Relaxed structures: amorphous SiO2/HfO2 with an oxide layer of 50% Eu and 50% Ho

Each slab has the added oxide between SiO2 below and HfO2 above. Learned potentials melted, quenched and relaxed it. DFT then relaxed only its middle, for up to 12 steps.

A slab (Eu4Hf24Ho4O108Si24), relaxed in r2SCAN:
164
Lattice="10.5 0 0 0 10.5 0 0 0 29" pbc="T T F"
O 7.371 4.934 5.1
O 4.651 5.591 5.072
O 1.428 1.684 5.347
O 9.384 2.866 5.342
O 2.756 3.813 5.308
O 6.246 7.569 5.287
O 9.777 0.232 5.612
Si 6.162 5.963 5.589
O 4.251 1.66 5.774
Si 10.389 1.69 5.916
Si 8.045 3.649 5.928
Si 3.29 5.213 5.891
O 2.093 6.323 5.903
O 6.211 10.37 5.913
Si 2.782 2.344 5.996
O 6.855 2.518 5.952
O 8.3 8.687 6.06
O 0.492 8.458 6.25
Si 6.706 8.83 6.233
Si 5.757 1.38 6.387
Si 9.676 9.382 6.495
Si 1.117 7.121 6.942
O 6.214 5.723 7.195
O 8.59 4.231 7.368
O 3.717 4.89 7.421
O 10.267 6.33 7.427
O 10.495 1.789 7.547
O 2.528 2.356 7.615
O 6.161 8.542 7.73
O 5.701 1.542 8
O 9.468 9.701 8.066
O 0.676 4.146 8.232
Si 9.78 4.975 8.194
Si 5.046 5.304 8.226
O 2.06 7.514 8.213
Si 1.121 2.605 8.389
O 5.563 4.032 9.07
O 4.793 6.641 9.098
Si 5.625 8.041 9.151
Si 5.774 2.449 9.326
Si 9.848 9.865 9.641
Si 1.644 8.031 9.713
O 4.725 9.245 9.74
O 0.93 9.504 9.683
O 9.395 5.168 9.75
O 1.246 2.154 9.924
O 7.204 2.19 10.035
O 6.867 7.739 10.14
O 9.331 0.753 10.336
O 4.617 1.948 10.301
O 0.609 7 10.394
O 9.201 8.751 10.687
Si 0.05 5.549 10.844
O 2.778 8.098 10.831
O 1.318 4.541 10.932
Si 7.881 1.118 11.035
O 7.091 10.186 11.101
Si 7.635 8.648 11.217
Si 3.947 9.162 11.177
Si 1.343 2.949 11.353
O 3.301 0.099 11.575
Si 3.954 1.57 11.702
O 2.809 2.656 12.016
O 9.971 5.765 12.313
O 4.875 8.636 12.338
O 0.219 2.709 12.439
O 7.697 1.707 12.552
O 7.727 8.024 12.695
O 5.045 1.61 12.894
Ho 10.29 7.909 12.964
Si 6.483 1.468 13.648
O 1.693 8.493 13.802
O 9.793 9.802 13.931
Eu 10.441 4.263 13.993
Ho 5.947 8.256 14.049
O 6.656 10.495 14.344
O 8.317 4.55 14.575
O 4.588 6.545 14.732
O 6.402 2.646 14.79
O 0.019 6.613 14.788
Ho 5.108 4.51 15.15
Ho 1.243 10.234 15.109
O 1.922 4.468 15.193
Eu 2.344 7.011 15.254
Hf 8.527 10.061 15.346
O 8.861 1.53 15.378
O 1.946 1.791 15.451
O 7.584 8.241 15.524
Eu 8.649 6.368 15.924
Hf 8.089 3.167 16.045
Si 2.259 3.18 16.178
O 2.721 9.029 16.296
O 9.867 4.08 16.464
O 6.703 4.795 16.519
O 10.12 9.398 16.498
O 3.791 3.714 16.632
O 1.632 3.185 17.761
O 3.839 1.268 17.892
O 8.586 0.66 18.02
Hf 3.164 9.905 18.052
O 1.542 5.658 18.154
O 4.888 5.836 18.213
O 8.713 5.823 18.155
O 1.263 0.188 18.269
O 8.012 3.25 18.303
Hf 10.39 4.415 18.348
Hf 6.606 4.777 18.525
Hf 9.861 9.719 18.463
Hf 3.458 4.331 18.668
O 8.118 8.575 18.818
O 5.001 9.701 18.903
O 5.343 3.362 19.058
O 2.864 8.165 19.122
Hf 4.811 1.367 19.614
Hf 8.491 1.729 19.639
O 10.315 2.898 19.623
O 0.004 8.115 19.558
Hf 1.499 1.68 19.659
Eu 4.995 7.618 19.652
Hf 1.562 6.868 19.772
Hf 8.718 7.038 19.773
O 3.047 2.914 19.975
O 6.868 5.997 20.141
O 10.101 0.445 20.21
O 6.735 0.92 20.208
O 10.293 5.627 20.2
O 3.202 5.694 20.248
O 3.081 0.369 20.26
O 1.465 1.701 21.864
O 4.959 1.699 21.858
O 8.468 1.702 21.856
O 1.465 6.949 21.86
O 4.963 6.95 21.86
O 8.466 6.953 21.858
O 4.96 4.429 22.049
O 1.463 4.427 22.054
O 8.462 4.431 22.051
O 1.466 9.676 22.052
O 4.961 9.678 22.056
O 8.465 9.682 22.052
Hf 3.213 0.297 22.349
Hf 6.713 0.296 22.343
Hf 10.216 0.298 22.345
Hf 3.212 5.548 22.345
Hf 6.712 5.547 22.343
Hf 10.212 5.547 22.343
Hf 1.463 2.963 23.445
Hf 4.961 2.962 23.439
Hf 8.463 2.961 23.438
Hf 1.463 8.212 23.443
Hf 4.963 8.211 23.444
Hf 8.464 8.214 23.44
O 3.214 1.674 23.818
O 6.714 1.672 23.809
O 10.213 1.673 23.815
O 3.212 6.922 23.815
O 6.714 6.923 23.812
O 10.213 6.924 23.812
O 3.213 4.115 23.871
O 6.71 4.112 23.865
O 10.21 4.114 23.869
O 3.212 9.364 23.876
O 6.713 9.363 23.869
O 10.214 9.365 23.87

A slab (Eu4Hf24Ho4O108Si24), relaxed in r2SCAN:
164
Lattice="10.5 0 0 0 10.5 0 0 0 29" pbc="T T F"
O 0.847 8.879 5.113
O 0.932 1.259 5.329
O 0.265 6.257 5.44
O 2.784 7.264 5.456
Si 1.23 7.497 5.884
O 1.045 3.868 6.034
Si 0.783 10.255 5.965
O 8.918 4.305 6.103
O 5.348 8.243 6.066
O 4.71 5.647 6.193
Si 10.377 4.962 6.347
Si 4.135 7.156 6.313
Si 1.398 2.364 6.458
O 9.794 10.191 6.561
O 8.168 1.87 6.684
O 4.761 0.127 6.85
O 2.973 2.084 6.76
O 6.418 3.913 6.881
O 2.071 10.156 6.983
Si 7.937 3.423 7.057
Si 5.804 9.42 7.134
O 7.31 9.97 7.066
Si 8.584 0.428 7.308
Si 3.33 0.616 7.389
Si 5.347 4.935 7.509
O 1.03 7.616 7.513
O 0.608 2.029 7.839
O 10.328 5.417 7.909
O 3.703 7.353 7.871
O 4.253 4.157 8.418
O 5.888 6.121 8.531
O 8.192 3.64 8.631
O 5.713 8.797 8.638
Si 0.256 6.779 8.678
O 9.165 0.664 8.83
Si 4.938 7.411 8.928
O 3.46 0.611 8.997
Si 10.459 1.529 9.236
O 1.525 6.38 9.687
O 9.721 7.569 9.689
Si 3.885 3.65 9.94
O 1.008 0.595 9.998
O 2.558 2.73 10.002
Si 8.462 3.225 10.14
Si 2.53 1.109 10.221
O 10.012 2.75 10.218
O 4.12 7.336 10.302
O 7.529 1.945 10.431
O 5.068 2.795 10.684
Si 2.82 6.405 10.659
O 3.495 4.936 10.843
O 8.006 4.406 11.107
Si 9.262 7.947 11.245
O 8.181 9.198 11.336
Si 6.281 1.956 11.421
O 3.004 0.605 11.627
O 5.999 0.339 11.675
O 8.359 6.793 11.875
O 2.369 6.943 12.096
Si 6.84 9.507 12.236
O 0.043 8.153 12.262
O 5.547 8.507 12.374
Si 8.155 5.299 12.456
O 6.582 2.536 12.861
Si 1.391 7.689 13.115
Eu 4.147 10.474 13.226
O 9.418 4.805 13.282
O 6.789 5.434 13.343
O 10.402 1.331 13.43
O 2.068 9.142 13.57
O 7.156 9.656 13.832
O 3.83 2.08 13.997
Eu 5.271 3.782 14.017
O 4.077 5.693 14.126
Eu 5.676 7.189 14.148
Ho 10.345 3.261 14.26
O 1.314 6.734 14.435
Hf 0.624 10.353 14.359
O 9.96 9.074 15.13
Hf 2.706 5.75 15.542
O 1.468 4.009 15.613
O 3.823 10.442 15.609
O 8.996 2.959 15.837
O 3.677 7.737 15.804
Eu 7.983 9.427 15.828
O 1.148 0.855 15.987
Ho 3.071 2.159 15.963
O 6.451 3.583 15.966
O 6.641 7.597 16.19
O 4.006 4.175 16.3
O 7.125 1.006 16.446
Si 7.612 2.576 16.469
Si 3.547 9.162 16.523
O 2.039 5.964 17.544
O 2.19 9.312 17.483
Hf 5.487 4.183 17.724
O 4.661 2.128 17.839
Ho 0.69 4.118 17.79
O 9.831 5.922 17.82
O 4.642 9.318 17.808
O 2.031 2.292 17.919
O 4.611 6.04 17.93
O 9.868 9.528 17.879
Hf 0.796 0.604 18.023
O 10.014 2.143 17.985
Ho 0.638 7.641 17.951
O 7.107 9.383 18.034
Hf 6.11 7.441 18.145
O 7.306 2.788 18.152
Hf 6.06 0.615 18.295
O 7.016 5.511 18.33
Hf 3.304 2.376 19.441
Hf 3.228 5.905 19.384
Hf 8.686 5.941 19.405
O 2.205 0.467 19.547
Hf 8.801 2.232 19.496
O 2.179 4.18 19.544
Hf 3.348 9.284 19.506
Hf 8.614 9.359 19.472
O 2.177 7.641 19.57
O 7.509 7.61 19.614
O 7.477 0.667 19.68
O 4.731 4.016 19.734
O 4.748 0.544 19.901
O 10.003 0.562 19.945
O 9.626 4.101 19.856
O 9.959 7.64 19.878
O 4.747 7.679 19.9
O 3.554 2.357 21.549
O 8.801 2.355 21.545
O 3.549 5.849 21.551
O 8.798 5.849 21.552
O 3.552 9.348 21.552
O 8.801 9.346 21.55
O 0.827 2.351 21.745
O 6.078 2.35 21.741
O 6.076 5.849 21.748
O 0.827 9.348 21.748
O 6.077 9.349 21.745
O 0.824 5.85 21.754
Hf 4.965 0.6 22.034
Hf 10.215 0.6 22.032
Hf 4.961 4.099 22.033
Hf 10.211 4.1 22.038
Hf 4.962 7.597 22.035
Hf 10.212 7.599 22.041
Hf 2.299 2.35 23.133
Hf 7.549 2.35 23.129
Hf 2.298 5.848 23.137
Hf 7.547 5.848 23.136
Hf 2.298 9.348 23.136
Hf 7.547 9.348 23.133
O 3.592 0.602 23.504
O 8.84 0.602 23.499
O 3.59 4.099 23.507
O 8.84 4.098 23.509
O 3.589 7.599 23.506
O 8.839 7.599 23.511
O 1.152 0.6 23.559
O 6.402 0.601 23.558
O 1.149 4.098 23.564
O 6.399 4.098 23.558
O 1.149 7.601 23.568
O 6.399 7.6 23.561
